Relaxed crystal structures

AgGaP2Se6 (Pbca), relaxed in r2SCAN+rVV10:
{"group": "Pbca", "cell": {"a": 7.482, "b": 12.144, "c": 22.594}, "sites": [["Ag", "8c", 0.1395, 0.0907, 0.0129], ["Ga", "8c", 0.23, 0.633, 0.8416], ["P", "8c", 0.0414, 0.6014, 0.3436], ["P", "8c", 0.2384, 0.133, 0.4123], ["Se", "8c", 0.0308, 0.2333, 0.6917], ["Se", "8c", 0.0386, 0.2352, 0.366], ["Se", "8c", 0.1272, 0.535, 0.9309], ["Se", "8c", 0.1579, 0.7009, 0.4937], ["Se", "8c", 0.1788, 0.0127, 0.1192], ["Se", "8c", 0.1851, 0.5086, 0.2729]]}

NaErP2S6 (P-1), relaxed in r2SCAN+rVV10:
{"group": "P-1", "cell": {"a": 6.821, "b": 7.045, "c": 9.078, "alpha": 87.39, "beta": 87.85, "gamma": 88.02}, "sites": [["Na", "2i", 0.0345, 0.1033, 0.2287], ["Er", "2i", 0.4753, 0.6198, 0.2467], ["P", "2i", 0.1498, 0.5385, 0.5285], ["P", "2i", 0.4328, 0.891, 0.935], ["S", "2i", 0.1492, 0.5303, 0.7514], ["S", "2i", 0.1982, 0.7937, 0.4295], ["S", "2i", 0.2011, 0.7974, 0.0606], ["S", "2i", 0.3352, 0.3335, 0.4468], ["S", "2i", 0.3544, 0.3203, 0.0613], ["S", "2i", 0.3711, 0.019, 0.7392]]}

NaErP2S6 (P-31c), relaxed in r2SCAN+rVV10:
{"group": "P-31c", "cell": {"a": 6.401, "c": 12.932}, "sites": [["Na", "2d", "2/3", "1/3", 0.25], ["Er", "2a", 0, 0, 0.25], ["P", "4f", "1/3", "2/3", 0.1643], ["S", "12i", 0.3104, 0.3514, 0.1198]]}

CuAlP2S6 (P21), relaxed in r2SCAN+rVV10:
{"group": "P2_1", "cell": {"a": 5.951, "b": 10.327, "c": 6.761, "beta": 106.95}, "sites": [["Cu", "2a", 0.829, 0.667, 0.235], ["Al", "2a", 0.7441, 0.3332, 0.0051], ["P", "2a", 0.796, 0.0033, 0.1614], ["P", "2a", 0.6843, -0.0024, 0.8241], ["S", "2a", 0.9755, 0.1704, 0.2379], ["S", "2a", 0.4939, 0.988, 0.2371], ["S", "2a", 0.0243, 0.8479, 0.2447], ["S", "2a", 0.5303, 0.1765, 0.7382], ["S", "2a", 0.991, 0.9792, 0.7406], ["S", "2a", 0.4802, 0.8396, 0.7493]]}
